Relaxed crystal structures

AgAsO3 (P-1), relaxed in r2SCAN:
{"group": "P-1", "cell": {"a": 7.312, "b": 7.638, "c": 8.135, "alpha": 90.42, "beta": 87.81, "gamma": 105.32}, "sites": [["Ag", "2i", 0.2499, 0.4382, 0.7281], ["Ag", "2i", 0.2821, 0.9466, 0.7276], ["Ag", "2i", 0.5427, 0.2633, 0.4974], ["As", "2i", 0.1527, 0.364, 0.2843], ["As", "2i", 0.1542, 0.9535, 0.2804], ["As", "2i", 0.3651, 0.7096, 0.0638], ["O", "2i", 0.4585, 0.2442, 0.808], ["O", "2i", 0.407, 0.7159, 0.8634], ["O", "2i", 0.3256, 0.4301, 0.4149], ["O", "2i", 0.328, 0.977, 0.4104], ["O", "2i", 0.0691, 0.6512, 0.6578], ["O", "2i", 0.0679, 0.1433, 0.662], ["O", "2i", 0.2069, 0.4947, 0.1017], ["O", "2i", 0.2114, 0.8515, 0.0966], ["O", "2i", 0.163, 0.1613, 0.1851]]}
